Relaxed structures from a DFT study of the Ni vacancy at the 1/2⟨110⟩ edge dislocation in Ni (Fm-3m)

They can include metastable forms and reference structures, such as a clean host or a free molecule. Learned potentials proposed many of the starting structures, and made any amorphous part.

The defect in the dipole's cell (Ni743, net moment 478 μB), relaxed in RPBE with the first 502 atoms held:
743
Lattice="39.1815 0 0 0.065 24.6281 2.177 0 0 8.7077" pbc="T T T"
Ni 5.108 1.244 0.644
Ni 7.734 1.296 0.631
Ni 10.379 1.299 0.629
Ni 13.014 1.258 0.639
Ni 28.683 6.847 0.636
Ni 23.668 6.92 0.636
Ni 26.174 6.865 0.636
Ni 31.193 6.863 0.636
Ni 33.701 6.915 0.635
Ni 21.172 7.009 0.636
Ni 36.202 7.001 0.634
Ni 18.698 7.128 0.649
Ni 38.684 7.111 0.64
Ni 23.46 0.802 0.715
Ni 20.858 0.911 0.698
Ni 18.248 1.038 0.679
Ni 39.068 1.021 0.682
Ni 2.495 1.144 0.663
Ni 15.633 1.165 0.658
Ni 1.95 7.242 0.672
Ni 16.267 7.271 0.694
Ni 4.35 7.377 0.751
Ni 13.881 7.39 0.792
Ni 6.726 7.414 0.866
Ni 9.112 7.386 0.933
Ni 11.504 7.396 0.901
Ni 17.029 3.124 1.344
Ni 3.725 3.226 1.322
Ni 14.4 3.247 1.309
Ni 6.372 3.305 1.284
Ni 9.052 3.316 1.261
Ni 11.738 3.307 1.273
Ni 24.807 2.797 1.403
Ni 27.382 2.752 1.409
Ni 29.956 2.751 1.409
Ni 32.53 2.794 1.404
Ni 22.227 2.881 1.39
Ni 35.106 2.874 1.392
Ni 19.637 2.994 1.37
Ni 37.691 2.981 1.375
Ni 1.107 3.103 1.352
Ni 24.971 8.947 1.364
Ni 22.498 9.021 1.375
Ni 20.04 9.131 1.393
Ni 37.35 9.117 1.386
Ni 0.614 9.246 1.412
Ni 17.6 9.268 1.424
Ni 20.211 15.354 1.45
Ni 3.046 9.382 1.454
Ni 15.171 9.404 1.471
Ni 5.475 9.473 1.51
Ni 12.743 9.474 1.529
Ni 17.768 15.489 1.479
Ni 2.919 15.581 1.495
Ni 15.308 15.595 1.495
Ni 5.393 15.655 1.505
Ni 7.874 15.692 1.512
Ni 10.355 15.694 1.513
Ni 12.835 15.663 1.506
Ni 7.901 9.487 1.557
Ni 10.321 9.48 1.565
Ni 7.706 5.32 1.839
Ni 10.4 5.315 1.826
Ni 4.979 5.29 1.928
Ni 13.115 5.297 1.888
Ni 18.449 5.08 2.047
Ni 2.304 5.186 2.016
Ni 15.824 5.208 1.991
Ni 26.131 4.813 2.101
Ni 28.675 4.793 2.104
Ni 31.219 4.811 2.102
Ni 23.583 4.872 2.093
Ni 33.765 4.868 2.095
Ni 21.026 4.964 2.076
Ni 36.318 4.956 2.081
Ni 38.884 5.065 2.058
Ni 21.322 11.14 2.126
Ni 6.521 23.87 2.143
Ni 9.123 23.899 2.14
Ni 11.729 23.88 2.143
Ni 18.88 11.273 2.152
Ni 1.777 11.389 2.175
Ni 16.441 11.41 2.183
Ni 4.22 11.498 2.208
Ni 13.998 11.509 2.219
Ni 6.668 11.551 2.242
Ni 19.109 17.493 2.223
Ni 16.632 17.608 2.233
Ni 4.101 17.68 2.233
Ni 6.608 17.737 2.232
Ni 11.627 17.743 2.233
Ni 14.134 17.693 2.233
Ni 9.118 17.758 2.233
Ni 22.154 23.455 2.208
Ni 19.539 23.582 2.188
Ni 1.325 23.69 2.171
Ni 16.931 23.709 2.169
Ni 3.924 23.797 2.155
Ni 14.329 23.814 2.152
Ni 9.111 11.559 2.261
Ni 11.552 11.55 2.251
Ni 1.19 1.083 2.85
Ni 16.941 1.103 2.846
Ni 3.801 1.199 2.83
Ni 14.324 1.217 2.825
Ni 6.419 1.277 2.813
Ni 9.055 1.302 2.806
Ni 11.7 1.285 2.81
Ni 29.938 6.85 2.813
Ni 24.92 6.888 2.813
Ni 27.428 6.852 2.813
Ni 32.447 6.885 2.813
Ni 22.418 6.961 2.812
Ni 34.953 6.954 2.812
Ni 19.931 7.065 2.817
Ni 37.446 7.053 2.812
Ni 0.732 7.174 2.829
Ni 17.476 7.196 2.843
Ni 24.76 0.761 2.898
Ni 22.16 0.853 2.884
Ni 19.554 0.973 2.865
Ni 37.765 0.959 2.868
Ni 3.156 7.313 2.882
Ni 15.07 7.342 2.914
Ni 20.15 13.279 2.883
Ni 17.709 13.417 2.911
Ni 2.961 13.516 2.931
Ni 15.26 13.531 2.935
Ni 5.305 19.762 2.947
Ni 7.85 19.805 2.942
Ni 10.393 19.809 2.942
Ni 12.938 19.773 2.947
Ni 5.539 7.412 2.986
Ni 12.693 7.405 3.028
Ni 5.42 13.593 2.951
Ni 7.882 13.627 2.967
Ni 10.342 13.628 2.97
Ni 12.802 13.6 2.956
Ni 20.642 19.477 3.014
Ni 18.051 19.599 2.978
Ni 2.755 19.685 2.958
Ni 15.489 19.701 2.958
Ni 7.917 7.398 3.088
Ni 10.31 7.385 3.107
Ni 7.709 3.316 3.446
Ni 10.396 3.313 3.439
Ni 38.988 3.041 3.541
Ni 18.335 3.058 3.535
Ni 2.413 3.166 3.515
Ni 15.718 3.189 3.505
Ni 5.044 3.275 3.48
Ni 13.074 3.287 3.467
Ni 23.733 8.979 3.546
Ni 28.669 2.746 3.586
Ni 23.518 2.835 3.574
Ni 26.095 2.769 3.584
Ni 31.243 2.767 3.585
Ni 33.817 2.83 3.576
Ni 20.934 2.935 3.558
Ni 36.397 2.925 3.561
Ni 21.267 9.072 3.56
Ni 18.818 9.197 3.583
Ni 38.576 9.179 3.574
Ni 1.832 9.315 3.608
Ni 16.385 9.34 3.623
Ni 18.992 15.424 3.644
Ni 3.975 21.765 3.647
Ni 6.55 21.832 3.638
Ni 11.697 21.841 3.638
Ni 14.274 21.78 3.647
Ni 9.123 21.859 3.636
Ni 4.26 9.437 3.658
Ni 13.957 9.45 3.677
Ni 6.689 9.487 3.714
Ni 9.111 9.482 3.743
Ni 11.531 9.481 3.729
Ni 16.54 15.546 3.665
Ni 4.155 15.623 3.677
Ni 14.072 15.634 3.678
Ni 6.633 15.678 3.686
Ni 9.115 15.697 3.69
Ni 11.595 15.683 3.687
Ni 19.453 21.563 3.685
Ni 1.394 21.666 3.663
Ni 16.857 21.684 3.663
Ni 9.055 5.318 4.001
Ni 11.751 5.312 4.023
Ni 6.346 5.315 4.052
Ni 14.48 5.262 4.12
Ni 19.742 5.019 4.241
Ni 37.598 5.008 4.248
Ni 0.997 5.125 4.218
Ni 17.145 5.144 4.201
Ni 3.63 5.245 4.156
Ni 24.858 4.838 4.275
Ni 27.404 4.798 4.28
Ni 29.947 4.797 4.28
Ni 32.491 4.835 4.277
Ni 22.306 4.915 4.263
Ni 35.04 4.909 4.266
Ni 22.548 11.086 4.291
Ni 20.1 11.204 4.315
Ni 0.557 11.322 4.337
Ni 17.661 11.343 4.344
Ni 2.625 23.747 4.339
Ni 5.222 23.839 4.325
Ni 15.63 23.765 4.337
Ni 7.821 23.89 4.318
Ni 10.426 23.895 4.318
Ni 13.029 23.852 4.323
Ni 2.998 11.449 4.368
Ni 5.444 11.532 4.402
Ni 12.774 11.536 4.413
Ni 15.22 11.467 4.377
Ni 7.89 11.559 4.431
Ni 10.331 11.557 4.436
Ni 20.335 17.426 4.386
Ni 2.849 17.64 4.411
Ni 17.874 17.554 4.407
Ni 5.354 17.713 4.409
Ni 12.881 17.723 4.41
Ni 15.385 17.654 4.41
Ni 7.863 17.752 4.409
Ni 10.373 17.755 4.41
Ni 20.846 23.517 4.375
Ni 18.234 23.647 4.355
Ni 39.206 23.63 4.357
Ni 18.248 1.038 5.032
Ni 39.068 1.021 5.036
Ni 2.495 1.144 5.017
Ni 5.109 1.244 4.998
Ni 15.633 1.165 5.012
Ni 7.734 1.296 4.985
Ni 10.379 1.299 4.983
Ni 13.014 1.258 4.993
Ni 28.683 6.847 4.99
Ni 23.668 6.92 4.989
Ni 26.174 6.865 4.99
Ni 31.193 6.863 4.99
Ni 33.701 6.915 4.989
Ni 21.172 7.009 4.99
Ni 36.202 7.001 4.988
Ni 18.698 7.128 5.003
Ni 38.684 7.111 4.994
Ni 1.95 7.242 5.026
Ni 16.267 7.271 5.048
Ni 21.369 13.211 5.044
Ni 23.46 0.802 5.069
Ni 20.858 0.911 5.052
Ni 4.35 7.376 5.105
Ni 13.881 7.39 5.146
Ni 18.93 13.349 5.075
Ni 1.735 13.461 5.097
Ni 16.486 13.479 5.1
Ni 4.189 13.56 5.118
Ni 6.651 13.615 5.137
Ni 9.112 13.63 5.148
Ni 11.572 13.618 5.142
Ni 14.032 13.571 5.123
Ni 4.031 19.727 5.128
Ni 14.212 19.741 5.128
Ni 16.768 19.653 5.144
Ni 6.578 19.788 5.12
Ni 9.122 19.812 5.119
Ni 11.665 19.796 5.121
Ni 6.726 7.414 5.22
Ni 19.341 19.54 5.171
Ni 9.112 7.386 5.287
Ni 11.504 7.395 5.255
Ni 6.372 3.305 5.638
Ni 9.051 3.316 5.615
Ni 11.738 3.307 5.626
Ni 22.227 2.881 5.744
Ni 35.106 2.874 5.746
Ni 19.637 2.994 5.724
Ni 37.691 2.981 5.728
Ni 1.107 3.103 5.706
Ni 17.029 3.124 5.698
Ni 3.725 3.226 5.675
Ni 14.4 3.247 5.663
Ni 24.971 8.947 5.717
Ni 22.498 9.021 5.729
Ni 20.04 9.131 5.746
Ni 37.35 9.117 5.739
Ni 24.807 2.797 5.757
Ni 27.382 2.752 5.762
Ni 29.956 2.751 5.763
Ni 32.53 2.794 5.758
Ni 0.614 9.246 5.765
Ni 17.6 9.268 5.778
Ni 3.046 9.382 5.808
Ni 15.171 9.404 5.825
Ni 20.211 15.354 5.804
Ni 17.768 15.489 5.833
Ni 2.919 15.581 5.849
Ni 15.308 15.595 5.849
Ni 18.153 21.625 5.85
Ni 2.686 21.719 5.832
Ni 15.564 21.736 5.831
Ni 5.263 21.803 5.819
Ni 12.985 21.815 5.818
Ni 7.837 21.851 5.813
Ni 10.41 21.855 5.814
Ni 5.475 9.473 5.864
Ni 7.901 9.487 5.911
Ni 10.321 9.48 5.919
Ni 12.743 9.474 5.883
Ni 5.393 15.655 5.858
Ni 7.874 15.692 5.866
Ni 10.355 15.694 5.867
Ni 12.835 15.663 5.86
Ni 20.758 21.497 5.875
Ni 7.706 5.32 6.193
Ni 10.4 5.315 6.18
Ni 13.115 5.297 6.241
Ni 15.824 5.208 6.345
Ni 4.98 5.29 6.282
Ni 23.583 4.872 6.447
Ni 33.765 4.868 6.449
Ni 21.026 4.964 6.43
Ni 36.318 4.956 6.435
Ni 18.449 5.08 6.401
Ni 38.884 5.065 6.412
Ni 2.304 5.186 6.37
Ni 26.131 4.813 6.455
Ni 28.675 4.793 6.458
Ni 31.219 4.811 6.456
Ni 21.322 11.14 6.479
Ni 18.88 11.273 6.506
Ni 1.777 11.389 6.529
Ni 16.441 11.41 6.537
Ni 19.539 23.582 6.542
Ni 1.325 23.69 6.525
Ni 16.931 23.709 6.523
Ni 3.924 23.797 6.508
Ni 14.329 23.814 6.506
Ni 6.521 23.87 6.497
Ni 9.123 23.899 6.494
Ni 11.729 23.88 6.496
Ni 4.22 11.498 6.562
Ni 13.998 11.509 6.572
Ni 6.668 11.551 6.596
Ni 9.111 11.559 6.614
Ni 11.552 11.55 6.605
Ni 19.109 17.493 6.577
Ni 16.632 17.608 6.587
Ni 4.101 17.68 6.587
Ni 6.608 17.737 6.586
Ni 11.627 17.743 6.587
Ni 14.134 17.693 6.587
Ni 9.118 17.758 6.587
Ni 22.154 23.455 6.562
Ni 22.16 0.853 7.238
Ni 19.554 0.973 7.219
Ni 37.765 0.959 7.222
Ni 1.19 1.083 7.204
Ni 16.941 1.103 7.2
Ni 3.801 1.199 7.184
Ni 14.324 1.217 7.179
Ni 6.419 1.277 7.167
Ni 9.056 1.302 7.16
Ni 11.699 1.285 7.164
Ni 29.938 6.85 7.167
Ni 24.92 6.888 7.167
Ni 27.428 6.852 7.167
Ni 32.447 6.885 7.167
Ni 22.418 6.961 7.166
Ni 34.953 6.954 7.166
Ni 19.931 7.065 7.171
Ni 37.446 7.053 7.167
Ni 0.732 7.174 7.183
Ni 17.476 7.196 7.197
Ni 3.156 7.313 7.236
Ni 20.15 13.279 7.237
Ni 24.76 0.761 7.252
Ni 15.07 7.342 7.268
Ni 5.539 7.412 7.34
Ni 17.709 13.417 7.265
Ni 2.961 13.516 7.285
Ni 15.26 13.531 7.289
Ni 5.42 13.593 7.305
Ni 7.882 13.627 7.321
Ni 10.342 13.628 7.324
Ni 12.802 13.6 7.31
Ni 18.051 19.599 7.332
Ni 2.755 19.685 7.312
Ni 15.489 19.701 7.312
Ni 5.305 19.762 7.3
Ni 7.85 19.805 7.296
Ni 10.393 19.809 7.296
Ni 12.938 19.773 7.301
Ni 7.917 7.398 7.442
Ni 12.694 7.405 7.382
Ni 20.642 19.477 7.368
Ni 10.31 7.385 7.461
Ni 5.044 3.275 7.834
Ni 7.709 3.316 7.8
Ni 10.396 3.314 7.793
Ni 13.074 3.287 7.821
Ni 28.669 2.746 7.94
Ni 23.518 2.835 7.928
Ni 26.095 2.769 7.938
Ni 31.243 2.767 7.939
Ni 33.817 2.83 7.93
Ni 20.934 2.935 7.912
Ni 36.397 2.925 7.915
Ni 38.988 3.041 7.895
Ni 18.335 3.058 7.889
Ni 2.413 3.167 7.869
Ni 15.718 3.19 7.859
Ni 23.733 8.979 7.9
Ni 21.267 9.072 7.914
Ni 18.818 9.197 7.937
Ni 38.576 9.179 7.928
Ni 1.832 9.315 7.962
Ni 16.385 9.34 7.977
Ni 4.26 9.437 8.012
Ni 13.957 9.45 8.031
Ni 18.992 15.424 7.998
Ni 16.54 15.546 8.019
Ni 4.155 15.623 8.031
Ni 14.072 15.634 8.032
Ni 6.633 15.678 8.04
Ni 9.115 15.697 8.045
Ni 11.595 15.683 8.042
Ni 19.453 21.563 8.038
Ni 1.394 21.666 8.017
Ni 16.857 21.684 8.016
Ni 3.975 21.765 8.001
Ni 6.55 21.832 7.992
Ni 11.697 21.841 7.992
Ni 14.274 21.78 8.001
Ni 9.123 21.859 7.99
Ni 6.689 9.487 8.068
Ni 9.111 9.482 8.098
Ni 11.531 9.481 8.083
Ni 6.346 5.315 8.406
Ni 9.054 5.318 8.355
Ni 11.751 5.312 8.377
Ni 3.63 5.245 8.51
Ni 14.48 5.262 8.474
Ni 24.858 4.838 8.629
Ni 27.404 4.798 8.634
Ni 29.947 4.797 8.635
Ni 32.491 4.835 8.631
Ni 22.306 4.915 8.617
Ni 35.04 4.909 8.62
Ni 19.742 5.019 8.595
Ni 37.598 5.008 8.602
Ni 0.997 5.125 8.572
Ni 17.145 5.144 8.556
Ni 22.548 11.086 8.645
Ni 20.1 11.204 8.669
Ni 0.557 11.322 8.691
Ni 17.661 11.343 8.698
Ni 2.998 11.449 8.722
Ni 15.22 11.467 8.731
Ni 20.335 17.426 8.74
Ni 20.846 23.517 8.729
Ni 18.234 23.647 8.709
Ni 39.206 23.63 8.711
Ni 2.625 23.747 8.694
Ni 5.222 23.839 8.679
Ni 15.63 23.765 8.691
Ni 7.821 23.89 8.672
Ni 10.426 23.895 8.672
Ni 13.029 23.852 8.677
Ni 5.444 11.532 8.757
Ni 12.774 11.536 8.767
Ni 7.89 11.559 8.785
Ni 10.331 11.557 8.79
Ni 2.85 17.64 8.765
Ni 17.874 17.554 8.761
Ni 5.354 17.713 8.763
Ni 12.881 17.723 8.764
Ni 15.385 17.654 8.764
Ni 7.863 17.752 8.763
Ni 10.373 17.755 8.764
Ni 21.369 13.211 9.398
Ni 18.93 13.349 9.429
Ni 1.735 13.461 9.452
Ni 16.486 13.479 9.454
Ni 4.189 13.56 9.472
Ni 6.651 13.615 9.491
Ni 9.112 13.63 9.502
Ni 11.572 13.618 9.496
Ni 14.032 13.571 9.477
Ni 19.341 19.54 9.525
Ni 4.031 19.727 9.482
Ni 14.212 19.741 9.482
Ni 16.768 19.653 9.498
Ni 6.578 19.788 9.475
Ni 9.121 19.812 9.473
Ni 11.665 19.796 9.475
Ni 20.758 21.497 10.229
Ni 18.153 21.625 10.204
Ni 2.686 21.719 10.186
Ni 15.564 21.736 10.185
Ni 5.263 21.803 10.173
Ni 12.985 21.815 10.173
Ni 7.837 21.851 10.168
Ni 10.41 21.855 10.168
Ni 26.065 0.727 0.723
Ni 28.67 0.699 0.725
Ni 31.269 0.723 0.724
Ni 33.864 0.794 0.713
Ni 36.464 0.901 0.699
Ni 25.078 15.139 1.345
Ni 27.45 8.914 1.356
Ni 29.931 8.912 1.357
Ni 32.411 8.942 1.365
Ni 34.887 9.014 1.373
Ni 32.315 15.118 1.377
Ni 22.645 15.218 1.404
Ni 34.734 15.231 1.432
Ni 37.174 15.353 1.467
Ni 0.447 15.475 1.487
Ni 28.799 17.228 1.921
Ni 26.355 17.209 1.967
Ni 23.775 11.043 2.103
Ni 26.235 10.992 2.083
Ni 28.696 10.977 2.075
Ni 31.156 10.987 2.087
Ni 33.618 11.034 2.107
Ni 36.072 11.134 2.125
Ni 38.517 11.258 2.148
Ni 23.962 17.227 2.087
Ni 33.289 17.229 2.157
Ni 21.556 17.354 2.183
Ni 35.779 17.36 2.216
Ni 38.264 17.48 2.236
Ni 1.589 17.59 2.236
Ni 27.417 23.298 2.231
Ni 30.064 23.29 2.23
Ni 32.678 23.342 2.22
Ni 24.778 23.353 2.223
Ni 35.296 23.451 2.204
Ni 37.905 23.57 2.188
Ni 25.036 13.076 2.813
Ni 27.48 13.052 2.787
Ni 29.921 13.052 2.79
Ni 32.364 13.063 2.826
Ni 22.59 13.152 2.85
Ni 27.369 0.705 2.9
Ni 29.97 0.705 2.902
Ni 32.567 0.754 2.896
Ni 35.161 0.843 2.881
Ni 34.808 13.15 2.859
Ni 37.247 13.273 2.889
Ni 0.509 13.402 2.913
Ni 36.796 19.466 3.002
Ni 0.195 19.58 2.974
Ni 31.47 19.155 3.093
Ni 34.164 19.336 3.053
Ni 23.296 19.354 3.083
Ni 26.026 19.293 3.179
Ni 28.743 19.276 3.207
Ni 26.209 8.926 3.536
Ni 28.69 8.908 3.532
Ni 31.171 8.922 3.537
Ni 33.651 8.972 3.546
Ni 26.289 15.127 3.494
Ni 28.713 15.13 3.47
Ni 31.125 15.122 3.503
Ni 36.121 9.063 3.555
Ni 23.859 15.166 3.551
Ni 33.535 15.162 3.574
Ni 21.428 15.284 3.605
Ni 35.963 15.284 3.626
Ni 38.403 15.413 3.655
Ni 1.681 15.531 3.669
Ni 24.713 21.324 3.744
Ni 32.733 21.286 3.728
Ni 22.07 21.431 3.712
Ni 35.377 21.423 3.703
Ni 37.986 21.549 3.681
Ni 30.111 21.248 3.754
Ni 27.395 21.283 3.769
Ni 27.53 17.218 4.101
Ni 29.936 17.206 4.067
Ni 25.139 17.2 4.203
Ni 25.004 11.011 4.269
Ni 27.464 10.978 4.253
Ni 29.925 10.976 4.254
Ni 32.388 11.001 4.273
Ni 34.847 11.079 4.292
Ni 37.296 11.194 4.314
Ni 32.262 17.146 4.299
Ni 22.754 17.281 4.318
Ni 34.62 17.284 4.373
Ni 37.05 17.419 4.406
Ni 0.346 17.537 4.414
Ni 26.093 23.321 4.405
Ni 28.745 23.285 4.405
Ni 31.372 23.309 4.404
Ni 23.466 23.399 4.393
Ni 33.98 23.384 4.384
Ni 36.599 23.507 4.371
Ni 28.697 13.044 4.96
Ni 31.14 13.045 4.982
Ni 23.811 13.105 5.008
Ni 26.257 13.056 4.974
Ni 33.587 13.095 5.02
Ni 26.064 0.727 5.076
Ni 28.668 0.702 5.08
Ni 31.269 0.725 5.078
Ni 33.865 0.797 5.067
Ni 36.463 0.901 5.051
Ni 36.027 13.209 5.053
Ni 38.469 13.338 5.079
Ni 1.478 19.635 5.142
Ni 21.958 19.413 5.219
Ni 35.495 19.408 5.199
Ni 38.094 19.526 5.163
Ni 24.659 19.313 5.314
Ni 32.812 19.292 5.282
Ni 27.381 19.286 5.377
Ni 30.112 19.262 5.356
Ni 27.449 8.913 5.71
Ni 29.93 8.91 5.711
Ni 32.412 8.942 5.718
Ni 34.887 9.014 5.727
Ni 25.069 15.135 5.698
Ni 27.491 15.122 5.654
Ni 29.908 15.115 5.657
Ni 32.328 15.111 5.73
Ni 22.641 15.216 5.757
Ni 34.749 15.219 5.784
Ni 37.181 15.351 5.822
Ni 0.45 15.474 5.841
Ni 0.102 21.609 5.849
Ni 26.049 21.298 5.937
Ni 28.75 21.271 5.941
Ni 31.423 21.284 5.934
Ni 23.387 21.371 5.904
Ni 34.065 21.365 5.889
Ni 36.685 21.489 5.867
Ni 26.314 17.205 6.321
Ni 28.701 17.22 6.255
Ni 26.234 10.99 6.437
Ni 28.694 10.973 6.428
Ni 31.156 10.985 6.439
Ni 23.94 17.223 6.442
Ni 31.067 17.17 6.372
Ni 23.775 11.042 6.457
Ni 33.618 11.036 6.46
Ni 36.071 11.135 6.48
Ni 38.516 11.259 6.503
Ni 33.422 17.221 6.531
Ni 21.548 17.353 6.536
Ni 37.904 23.57 6.541
Ni 35.829 17.358 6.575
Ni 38.286 17.481 6.591
Ni 1.595 17.591 6.591
Ni 27.417 23.299 6.584
Ni 30.056 23.297 6.587
Ni 32.681 23.35 6.573
Ni 24.777 23.354 6.577
Ni 35.293 23.449 6.555
Ni 27.478 13.048 7.14
Ni 29.917 13.041 7.144
Ni 35.164 0.847 7.237
Ni 25.035 13.075 7.168
Ni 32.363 13.062 7.181
Ni 22.589 13.151 7.204
Ni 34.805 13.153 7.215
Ni 37.245 13.276 7.245
Ni 27.366 0.708 7.256
Ni 29.97 0.706 7.257
Ni 32.567 0.755 7.251
Ni 0.508 13.402 7.267
Ni 0.199 19.582 7.329
Ni 23.297 19.355 7.438
Ni 34.188 19.359 7.403
Ni 36.805 19.471 7.355
Ni 26.034 19.293 7.539
Ni 31.459 19.268 7.523
Ni 28.742 19.28 7.554
Ni 28.699 15.119 7.831
Ni 26.21 8.928 7.891
Ni 28.69 8.908 7.886
Ni 31.171 8.922 7.891
Ni 33.651 8.973 7.9
Ni 36.12 9.065 7.91
Ni 26.283 15.126 7.851
Ni 31.111 15.109 7.873
Ni 23.856 15.166 7.906
Ni 33.528 15.168 7.943
Ni 21.427 15.283 7.96
Ni 35.955 15.291 7.985
Ni 38.4 15.416 8.011
Ni 1.68 15.532 8.024
Ni 37.988 21.552 8.035
Ni 24.714 21.324 8.098
Ni 27.398 21.285 8.123
Ni 30.087 21.271 8.122
Ni 32.754 21.32 8.084
Ni 22.069 21.431 8.065
Ni 35.383 21.433 8.057
Ni 27.506 17.22 8.461
Ni 29.868 17.196 8.463
Ni 25.006 11.013 8.624
Ni 27.467 10.985 8.609
Ni 29.925 10.976 8.609
Ni 32.387 11.002 8.628
Ni 34.845 11.084 8.648
Ni 25.128 17.202 8.559
Ni 37.295 11.196 8.668
Ni 32.183 17.175 8.689
Ni 22.75 17.282 8.675
Ni 34.587 17.301 8.736
Ni 23.465 23.399 8.747
Ni 33.989 23.396 8.744
Ni 36.601 23.511 8.726
Ni 37.039 17.423 8.763
Ni 0.343 17.538 8.77
Ni 26.093 23.321 8.759
Ni 28.738 23.294 8.765
Ni 31.373 23.313 8.759
Ni 31.139 13.049 9.337
Ni 26.261 13.063 9.33
Ni 28.704 13.055 9.318
Ni 23.813 13.107 9.363
Ni 33.585 13.098 9.375
Ni 36.025 13.214 9.407
Ni 38.467 13.339 9.433
Ni 38.095 19.527 9.518
Ni 1.479 19.635 9.496
Ni 32.862 19.308 9.613
Ni 21.958 19.414 9.573
Ni 35.505 19.416 9.552
Ni 30.112 19.241 9.723
Ni 24.661 19.316 9.667
Ni 27.405 19.285 9.736
Ni 27.511 15.136 10.013
Ni 29.936 15.155 10.025
Ni 36.689 21.492 10.224
Ni 0.103 21.609 10.203
Ni 26.053 21.295 10.289
Ni 28.754 21.271 10.304
Ni 31.432 21.26 10.276
Ni 23.387 21.372 10.258
Ni 34.074 21.372 10.252
